Relaxed structures: Sr3MnN3

In Sr3MnN3, one Mn atom in 4 was replaced by Zn, Cd or Pt. All runs used one cell of 28 atoms, in which the atoms and the lattice relaxed.

Sr3MnN3 (Cmcm), spin-polarized, relaxed in r2SCAN:
{"group": "Cmcm", "cell": {"a": 8.697, "b": 10.669, "c": 5.401}, "sites": [["Mn", "4c", 0, 0.2972, 0.75], ["N", "4c", 0, 0.1288, 0.75], ["N", "8g", 0.1837, 0.3696, 0.75], ["Sr", "4c", 0, 0.1092, 0.25], ["Sr", "8g", 0.2065, 0.383, 0.25]]}

Sr3MnN3 (Cmcm), spin-polarized, relaxed in PBEsol:
{"group": "Cmcm", "cell": {"a": 8.591, "b": 10.552, "c": 5.353}, "sites": [["Mn", "4c", 0, 0.2973, 0.75], ["N", "4c", 0, 0.1295, 0.75], ["N", "8g", 0.1839, 0.3702, 0.75], ["Sr", "4c", 0, 0.1095, 0.25], ["Sr", "8g", 0.2054, 0.3825, 0.25]]}

Sr3MnN3 (Cmcm), spin-polarized, relaxed in r2SCAN+rVV10:
{"group": "Cmcm", "cell": {"a": 8.656, "b": 10.623, "c": 5.383}, "sites": [["Mn", "4c", 0, 0.2975, 0.75], ["N", "4c", 0, 0.1288, 0.75], ["N", "8g", 0.1845, 0.37, 0.75], ["Sr", "4c", 0, 0.1094, 0.25], ["Sr", "8g", 0.2059, 0.3829, 0.25]]}

Zn substituting for Mn in Sr3MnN3 (Cmcm), 1 in 4, spin-polarized, relaxed in r2SCAN:
{"group": "Imm2", "cell": {"a": 8.808, "b": 10.735, "c": 10.729}, "sites": [["Mn", "2b", 0, 0.5, 0.7039], ["Mn", "4d", 0, 0.2474, 0.2984], ["N", "2a", 0, 0, 0.889], ["N", "2b", 0, 0.5, 0.869], ["N", "4c", 0.174, 0.5, 0.6378], ["N", "4c", 0.2083, 0, 0.6286], ["N", "4d", 0, 0.2468, 0.13], ["N", "8e", 0.1829, 0.2501, 0.3691], ["Sr", "2a", 0, 0, 0.1142], ["Sr", "2b", 0, 0.5, 0.1095], ["Sr", "4c", 0.2076, 0, 0.3856], ["Sr", "4c", 0.2175, 0.5, 0.3691], ["Sr", "4d", 0, 0.2458, 0.894], ["Sr", "8e", 0.2127, 0.2469, 0.6154], ["Zn", "2a", 0, 0, 0.6897]]}

Zn substituting for Mn in Sr3MnN3 (Cmcm), 1 in 4, spin-polarized, relaxed in PBEsol:
{"group": "Imm2", "cell": {"a": 8.742, "b": 10.617, "c": 10.638}, "sites": [["Mn", "2a", 0, 0, 0.295], ["Mn", "4d", 0, 0.2521, 0.7022], ["N", "2a", 0, 0, 0.1291], ["N", "2b", 0, 0.5, 0.1091], ["N", "4c", 0.1767, 0, 0.3626], ["N", "4c", 0.2103, 0.5, 0.3718], ["N", "4d", 0, 0.2529, 0.8688], ["N", "8e", 0.1812, 0.2501, 0.6336], ["Sr", "2a", 0, 0, 0.8886], ["Sr", "2b", 0, 0.5, 0.8843], ["Sr", "4c", 0.2081, 0.5, 0.6144], ["Sr", "4c", 0.2184, 0, 0.6303], ["Sr", "4d", 0, 0.254, 0.1064], ["Sr", "8e", 0.2117, 0.2519, 0.3839], ["Zn", "2b", 0, 0.5, 0.311]]}

Zn substituting for Mn in Sr3MnN3 (Cmcm), 1 in 4, spin-polarized, relaxed in r2SCAN+rVV10:
{"group": "Imm2", "cell": {"a": 8.768, "b": 10.701, "c": 10.677}, "sites": [["Mn", "2a", 0, 0, 0.2969], ["Mn", "4d", 0, 0.2525, 0.7014], ["N", "2a", 0, 0, 0.1312], ["N", "2b", 0, 0.5, 0.1111], ["N", "4c", 0.1752, 0, 0.3631], ["N", "4c", 0.2087, 0.5, 0.3715], ["N", "4d", 0, 0.2531, 0.8701], ["N", "8e", 0.1836, 0.2499, 0.6308], ["Sr", "2a", 0, 0, 0.8904], ["Sr", "2b", 0, 0.5, 0.8854], ["Sr", "4c", 0.2071, 0.5, 0.6146], ["Sr", "4c", 0.2166, 0, 0.63], ["Sr", "4d", 0, 0.254, 0.1064], ["Sr", "8e", 0.2119, 0.253, 0.3844], ["Zn", "2b", 0, 0.5, 0.3101]]}

Cd substituting for Mn in Sr3MnN3 (Cmcm), 1 in 4, spin-polarized, relaxed in r2SCAN:
{"group": "Imm2", "cell": {"a": 9.023, "b": 10.685, "c": 10.789}, "sites": [["Cd", "2a", 0, 0, 0.6751], ["Mn", "2b", 0, 0.5, 0.7045], ["Mn", "4d", 0, 0.2474, 0.2995], ["N", "2a", 0, 0, 0.8998], ["N", "2b", 0, 0.5, 0.8688], ["N", "4c", 0.1711, 0.5, 0.6398], ["N", "4c", 0.2284, 0, 0.6236], ["N", "4d", 0, 0.2452, 0.1333], ["N", "8e", 0.178, 0.2506, 0.366], ["Sr", "2a", 0, 0, 0.1198], ["Sr", "2b", 0, 0.5, 0.1102], ["Sr", "4c", 0.2133, 0, 0.3852], ["Sr", "4c", 0.2206, 0.5, 0.3689], ["Sr", "4d", 0, 0.245, 0.8958], ["Sr", "8e", 0.2168, 0.2489, 0.6164]]}

Cd substituting for Mn in Sr3MnN3 (Cmcm), 1 in 4, spin-polarized, relaxed in PBEsol:
{"group": "Imm2", "cell": {"a": 8.928, "b": 10.594, "c": 10.677}, "sites": [["Cd", "2a", 0, 0, 0.6757], ["Mn", "2b", 0, 0.5, 0.7053], ["Mn", "4d", 0, 0.2478, 0.299], ["N", "2a", 0, 0, 0.8998], ["N", "2b", 0, 0.5, 0.8701], ["N", "4c", 0.1731, 0.5, 0.6396], ["N", "4c", 0.2287, 0, 0.6238], ["N", "4d", 0, 0.2453, 0.1334], ["N", "8e", 0.1784, 0.2506, 0.3657], ["Sr", "2a", 0, 0, 0.1202], ["Sr", "2b", 0, 0.5, 0.1115], ["Sr", "4c", 0.2122, 0, 0.385], ["Sr", "4c", 0.2204, 0.5, 0.3691], ["Sr", "4d", 0, 0.2457, 0.8949], ["Sr", "8e", 0.216, 0.2497, 0.6162]]}

Cd substituting for Mn in Sr3MnN3 (Cmcm), 1 in 4, spin-polarized, relaxed in r2SCAN+rVV10:
{"group": "Imm2", "cell": {"a": 8.977, "b": 10.652, "c": 10.727}, "sites": [["Cd", "2a", 0, 0, 0.6752], ["Mn", "2b", 0, 0.5, 0.7036], ["Mn", "4d", 0, 0.2475, 0.2999], ["N", "2a", 0, 0, 0.8996], ["N", "2b", 0, 0.5, 0.8685], ["N", "4c", 0.1722, 0.5, 0.6387], ["N", "4c", 0.2287, 0, 0.6237], ["N", "4d", 0, 0.2454, 0.1332], ["N", "8e", 0.1791, 0.2505, 0.3665], ["Sr", "2a", 0, 0, 0.1202], ["Sr", "2b", 0, 0.5, 0.1104], ["Sr", "4c", 0.2126, 0, 0.385], ["Sr", "4c", 0.2198, 0.5, 0.3697], ["Sr", "4d", 0, 0.2453, 0.8954], ["Sr", "8e", 0.2163, 0.249, 0.6163]]}

Pt substituting for Mn in Sr3MnN3 (Cmcm), 1 in 4, spin-polarized, relaxed in r2SCAN:
{"group": "Imm2", "cell": {"a": 8.939, "b": 10.638, "c": 10.678}, "sites": [["Mn", "2b", 0, 0.5, 0.7045], ["Mn", "4d", 0, 0.2463, 0.2978], ["N", "2a", 0, 0, 0.893], ["N", "2b", 0, 0.5, 0.8699], ["N", "4c", 0.1724, 0.5, 0.6394], ["N", "4c", 0.2267, 0, 0.6342], ["N", "4d", 0, 0.2445, 0.1301], ["N", "8e", 0.1779, 0.2496, 0.3651], ["Pt", "2a", 0, 0, 0.6782], ["Sr", "2a", 0, 0, 0.1155], ["Sr", "2b", 0, 0.5, 0.1086], ["Sr", "4c", 0.2098, 0, 0.388], ["Sr", "4c", 0.2196, 0.5, 0.3685], ["Sr", "4d", 0, 0.2429, 0.8912], ["Sr", "8e", 0.2124, 0.2438, 0.618]]}

Pt substituting for Mn in Sr3MnN3 (Cmcm), 1 in 4, spin-polarized, relaxed in PBEsol:
{"group": "Imm2", "cell": {"a": 8.836, "b": 10.549, "c": 10.572}, "sites": [["Mn", "2a", 0, 0, 0.2946], ["Mn", "4d", 0, 0.2534, 0.703], ["N", "2a", 0, 0, 0.1288], ["N", "2b", 0, 0.5, 0.1085], ["N", "4c", 0.1745, 0, 0.3602], ["N", "4c", 0.225, 0.5, 0.3651], ["N", "4d", 0, 0.2553, 0.8703], ["N", "8e", 0.1788, 0.25, 0.6357], ["Pt", "2b", 0, 0.5, 0.3185], ["Sr", "2a", 0, 0, 0.8901], ["Sr", "2b", 0, 0.5, 0.8846], ["Sr", "4c", 0.2087, 0.5, 0.6125], ["Sr", "4c", 0.2184, 0, 0.6305], ["Sr", "4d", 0, 0.2561, 0.1098], ["Sr", "8e", 0.2116, 0.2553, 0.3823]]}

Pt substituting for Mn in Sr3MnN3 (Cmcm), 1 in 4, spin-polarized, relaxed in r2SCAN+rVV10:
{"group": "Imm2", "cell": {"a": 8.901, "b": 10.607, "c": 10.621}, "sites": [["Mn", "2b", 0, 0.5, 0.7034], ["Mn", "4d", 0, 0.2465, 0.2981], ["N", "2a", 0, 0, 0.8929], ["N", "2b", 0, 0.5, 0.8696], ["N", "4c", 0.1737, 0.5, 0.6382], ["N", "4c", 0.2269, 0, 0.6345], ["N", "4d", 0, 0.2447, 0.13], ["N", "8e", 0.1788, 0.2496, 0.3652], ["Pt", "2a", 0, 0, 0.6783], ["Sr", "2a", 0, 0, 0.1158], ["Sr", "2b", 0, 0.5, 0.1087], ["Sr", "4c", 0.2094, 0, 0.3877], ["Sr", "4c", 0.2186, 0.5, 0.3697], ["Sr", "4d", 0, 0.2434, 0.8907], ["Sr", "8e", 0.2118, 0.2441, 0.6181]]}
